Relaxed crystal structures

Zr3Ti2Mn3 (P63/mmc), relaxed in r2SCAN:
{"group": "P6_3/mmc", "cell": {"a": 4.648, "c": 15.497}, "sites": [["Zr", "2c", "1/3", "2/3", 0.25], ["Zr", "4f", "1/3", "2/3", 0.6381], ["Ti", "4f", "1/3", "2/3", 0.0496], ["Mn", "2a", 0, 0, 0], ["Mn", "4e", 0, 0, 0.1614]]}

Zr3Ti2Mn3 (R-3m), relaxed in r2SCAN:
{"group": "R-3m", "cell": {"a": 5.115, "c": 37.754}, "sites": [["Ti", "3a", 0, 0, 0], ["Ti", "3b", 0, 0, 0.5], ["Ti", "6c", 0, 0, 0.4274], ["Zr", "6c", 0, 0, 0.3484], ["Zr", "6c", 0, 0, 0.1254], ["Zr", "6c", 0, 0, 0.2071], ["Mn", "18h", 0.8309, 0.1691, 0.058]]}

Zr3Ti2Mn3 (R3m), relaxed in r2SCAN:
{"group": "R3m", "cell": {"a": 8.562, "c": 20.542}, "sites": [["Ti", "9b", 0.127, 0.873, 0.1883], ["Zr", "9b", 0.8684, 0.1316, 0.808], ["Zr", "9b", 0.8721, 0.1279, 0.0613], ["Zr", "9b", 0.1313, 0.8687, 0.9337], ["Mn", "3a", 0, 0, 0.4977], ["Ti", "9b", 0.1659, 0.8341, 0.3296], ["Mn", "3a", 0, 0, 0.287], ["Mn", "3a", 0, 0, 0.7044], ["Mn", "9b", 0.891, 0.109, 0.4018], ["Mn", "9b", 0.1077, 0.8923, 0.5925]]}

Zr3Ti2Mn3 (P6/mmm), relaxed in r2SCAN:
{"group": "P6/mmm", "cell": {"a": 5.084, "c": 19.08}, "sites": [["Mn", "3f", 0.5, 0, 0], ["Mn", "6i", 0.5, 0, 0.2784], ["Ti", "2e", 0, 0, 0.0697], ["Ti", "2e", 0, 0, 0.2092], ["Ti", "2e", 0, 0, 0.3499], ["Zr", "1b", 0, 0, 0.5], ["Zr", "4h", "1/3", "2/3", 0.1397], ["Zr", "4h", "1/3", "2/3", 0.4149]]}

Zr3Ti2Mn3 (P63/mcm), relaxed in r2SCAN:
{"group": "P6_3/mcm", "cell": {"a": 8.011, "c": 5.315}, "sites": [["Zr", "6g", 0.2444, 0, 0.25], ["Ti", "4d", "1/3", "2/3", 0], ["Mn", "6g", 0.5911, 0, 0.25]]}

Zr3Ti2Mn3 (Cm), relaxed in r2SCAN:
{"group": "Cm", "cell": {"a": 8.594, "b": 5.14, "c": 32.889, "beta": 94.24}, "sites": [["Zr", "2a", 0, 0, 0], ["Zr", "2a", 0.0227, 0, 0.0876], ["Zr", "2a", 0.0477, 0, 0.1736], ["Zr", "2a", 0.0729, 0, 0.2597], ["Zr", "2a", 0.0975, 0, 0.3475], ["Zr", "2a", 0.1607, 0, 0.526], ["Zr", "2a", 0.2295, 0, 0.6905], ["Zr", "2a", 0.2576, 0, 0.789], ["Zr", "2a", 0.3148, 0, 0.9506], ["Zr", "2a", 0.4466, 0, 0.3968], ["Zr", "2a", 0.6512, 0, 0.9503], ["Zr", "2a", 0.783, 0, 0.3972], ["Zr", "2a", 0.8418, 0, 0.559], ["Zr", "2a", 0.8874, 0, 0.6567], ["Zr", "2a", 0.9378, 0, 0.8218], ["Ti", "2a", 0.1272, 0, 0.4352], ["Ti", "2a", 0.3447, 0, 0.0445], ["Ti", "2a", 0.3703, 0, 0.1306], ["Ti", "2a", 0.3957, 0, 0.2167], ["Ti", "2a", 0.4202, 0, 0.3031], ["Ti", "2a", 0.6773, 0, 0.0435], ["Ti", "2a", 0.7019, 0, 0.1302], ["Ti", "2a", 0.7276, 0, 0.2171], ["Ti", "2a", 0.7535, 0, 0.3038], ["Ti", "2a", 0.9714, 0, 0.9124], ["Mn", "2a", 0.3584, 0, 0.6081], ["Mn", "2a", 0.4593, 0, 0.8706], ["Mn", "2a", 0.502, 0, 0.5425], ["Mn", "2a", 0.5571, 0, 0.6733], ["Mn", "2a", 0.5979, 0, 0.805], ["Mn", "2a", 0.639, 0, 0.4768], ["Mn", "2a", 0.7338, 0, 0.7388], ["Mn", "4b", 0.1144, 0.2496, 0.6083], ["Mn", "4b", 0.2113, 0.2493, 0.8712], ["Mn", "4b", 0.387, 0.2505, 0.4764], ["Mn", "4b", 0.4794, 0.2521, 0.7393]]}

Zr3Ti2Mn3 (R3m), relaxed in r2SCAN:
{"group": "R3m", "cell": {"a": 8.392, "c": 21.278}, "sites": [["Zr", "9b", 0.1265, 0.8735, 0.188], ["Zr", "9b", 0.8695, 0.1305, 0.8124], ["Ti", "9b", 0.873, 0.127, 0.0606], ["Zr", "9b", 0.1298, 0.8702, 0.9439], ["Mn", "3a", 0, 0, 0.5049], ["Ti", "9b", 0.1667, 0.8333, 0.3368], ["Mn", "3a", 0, 0, 0.2955], ["Mn", "3a", 0, 0, 0.7093], ["Mn", "9b", 0.8896, 0.1104, 0.4072], ["Mn", "9b", 0.1097, 0.8903, 0.6004]]}

Zr3Ti2Mn3 (P6/mmm), relaxed in r2SCAN:
{"group": "P6/mmm", "cell": {"a": 5.081, "c": 38.208}, "sites": [["Mn", "6i", 0.5, 0, 0.0696], ["Mn", "6i", 0.5, 0, 0.2089], ["Mn", "6i", 0.5, 0, 0.3479], ["Ti", "2e", 0, 0, 0.0348], ["Ti", "2e", 0, 0, 0.1044], ["Ti", "2e", 0, 0, 0.1741], ["Ti", "2e", 0, 0, 0.2437], ["Ti", "2e", 0, 0, 0.3133], ["Ti", "2e", 0, 0, 0.3837], ["Zr", "2e", 0, 0, 0.4596], ["Zr", "2c", "1/3", "2/3", 0], ["Zr", "4h", "1/3", "2/3", 0.1392], ["Zr", "4h", "1/3", "2/3", 0.2786], ["Zr", "4h", "1/3", "2/3", 0.4162], ["Zr", "2d", "1/3", "2/3", 0.5]]}

Zr3Ti2Mn3 (P6mm), relaxed in r2SCAN:
{"group": "P6mm", "cell": {"a": 5.096, "c": 19.017}, "sites": [["Mn", "3c", 0.5, 0, 0], ["Mn", "3c", 0.5, 0, 0.2799], ["Mn", "3c", 0.5, 0, 0.721], ["Ti", "1a", 0, 0, 0.0696], ["Ti", "1a", 0, 0, 0.9301], ["Ti", "1a", 0, 0, 0.2077], ["Ti", "1a", 0, 0, 0.7903], ["Zr", "1a", 0, 0, 0.355], ["Ti", "1a", 0, 0, 0.5054], ["Ti", "1a", 0, 0, 0.6487], ["Zr", "2b", "1/3", "2/3", 0.1404], ["Zr", "2b", "1/3", "2/3", 0.86], ["Zr", "2b", "1/3", "2/3", 0.4227], ["Zr", "2b", "1/3", "2/3", 0.5851]]}

Zr3Ti2Mn3 (R3m), relaxed in r2SCAN:
{"group": "R3m", "cell": {"a": 5.118, "c": 37.812}, "sites": [["Ti", "3a", 0, 0, 0], ["Zr", "3a", 0, 0, 0.4983], ["Ti", "3a", 0, 0, 0.4255], ["Ti", "3a", 0, 0, 0.5731], ["Zr", "3a", 0, 0, 0.3479], ["Zr", "3a", 0, 0, 0.6516], ["Zr", "3a", 0, 0, 0.1239], ["Zr", "3a", 0, 0, 0.8729], ["Zr", "3a", 0, 0, 0.208], ["Ti", "3a", 0, 0, 0.789], ["Mn", "9b", 0.8302, 0.1698, 0.058], ["Mn", "9b", 0.1686, 0.8314, 0.942]]}

Zr3Ti2Mn3 (R3m), no spin, relaxed in r2SCAN:
{"group": "R3m", "cell": {"a": 8.288, "c": 20.052}, "sites": [["Ti", "9b", 0.1297, 0.8703, 0.1883], ["Zr", "9b", 0.8649, 0.1351, 0.8091], ["Zr", "9b", 0.8716, 0.1284, 0.0605], ["Zr", "9b", 0.1322, 0.8678, 0.9348], ["Mn", "3a", 0, 0, 0.4976], ["Ti", "9b", 0.1663, 0.8337, 0.3293], ["Mn", "3a", 0, 0, 0.2863], ["Mn", "3a", 0, 0, 0.7004], ["Mn", "9b", 0.8975, 0.1025, 0.4012], ["Mn", "9b", 0.1024, 0.8976, 0.5908]]}

Zr3Ti2Mn3 (P6/mmm), no spin, relaxed in r2SCAN:
{"group": "P6/mmm", "cell": {"a": 4.833, "c": 19.216}, "sites": [["Mn", "3f", 0.5, 0, 0], ["Mn", "6i", 0.5, 0, 0.2774], ["Ti", "2e", 0, 0, 0.0682], ["Ti", "2e", 0, 0, 0.2092], ["Ti", "2e", 0, 0, 0.3469], ["Zr", "1b", 0, 0, 0.5], ["Zr", "4h", "1/3", "2/3", 0.1393], ["Zr", "4h", "1/3", "2/3", 0.4128]]}

Zr3Ti2Mn3 (R3m), relaxed in r2SCAN:
{"group": "R3m", "cell": {"a": 8.483, "c": 21.033}, "sites": [["Zr", "9b", 0.1255, 0.8745, 0.188], ["Zr", "9b", 0.8724, 0.1276, 0.811], ["Ti", "9b", 0.8746, 0.1254, 0.06], ["Zr", "9b", 0.1274, 0.8726, 0.9434], ["Mn", "3a", 0, 0, 0.5045], ["Mn", "9b", 0.1685, 0.8315, 0.3343], ["Mn", "3a", 0, 0, 0.2947], ["Mn", "3a", 0, 0, 0.7057], ["Ti", "9b", 0.8848, 0.1152, 0.4051], ["Mn", "9b", 0.1075, 0.8925, 0.6012]]}

Zr3Ti2Mn3 (C2), relaxed in r2SCAN:
{"group": "C2", "cell": {"a": 10.68, "b": 10.748, "c": 7.681, "beta": 90.1}, "sites": [["Zr", "2a", 0, 0, 0], ["Zr", "4c", 0.1287, 0.496, 0.6256], ["Zr", "4c", 0.129, 0.7355, 0.8731], ["Zr", "4c", 0.128, 0.2444, 0.873], ["Zr", "4c", 0.131, 0.9987, 0.6205], ["Ti", "2b", 0, 0.2389, 0.5], ["Ti", "2b", 0, 0.7325, 0.5], ["Ti", "4c", 0.1361, 0.3679, 0.2504], ["Ti", "4c", 0.1331, 0.8618, 0.2498], ["Mn", "2a", 0, 0.4936, 0], ["Mn", "4c", 0.1169, 0.6159, 0.2459], ["Mn", "4c", 0.1286, 0.1192, 0.2546], ["Mn", "4c", 0.239, 0.4897, 0.9916], ["Mn", "4c", 0.2486, 0.7494, 0.498]]}

Zr3Ti2Mn3 (C2), no spin, relaxed in r2SCAN:
{"group": "C2", "cell": {"a": 10.258, "b": 10.457, "c": 7.324, "beta": 91.96}, "sites": [["Zr", "2a", 0, 0, 0], ["Zr", "4c", 0.1241, 0.4907, 0.6329], ["Zr", "4c", 0.1259, 0.7331, 0.8773], ["Zr", "4c", 0.1265, 0.2429, 0.8774], ["Zr", "4c", 0.1298, 0.9933, 0.6218], ["Ti", "2b", 0, 0.2349, 0.5], ["Ti", "2b", 0, 0.7261, 0.5], ["Ti", "4c", 0.128, 0.3704, 0.2456], ["Ti", "4c", 0.1403, 0.8573, 0.2568], ["Mn", "2a", 0, 0.4968, 0], ["Mn", "4c", 0.1267, 0.6118, 0.2434], ["Mn", "4c", 0.1423, 0.1223, 0.2668], ["Mn", "4c", 0.234, 0.4945, 1.0004], ["Mn", "4c", 0.2519, 0.7301, 0.5078]]}
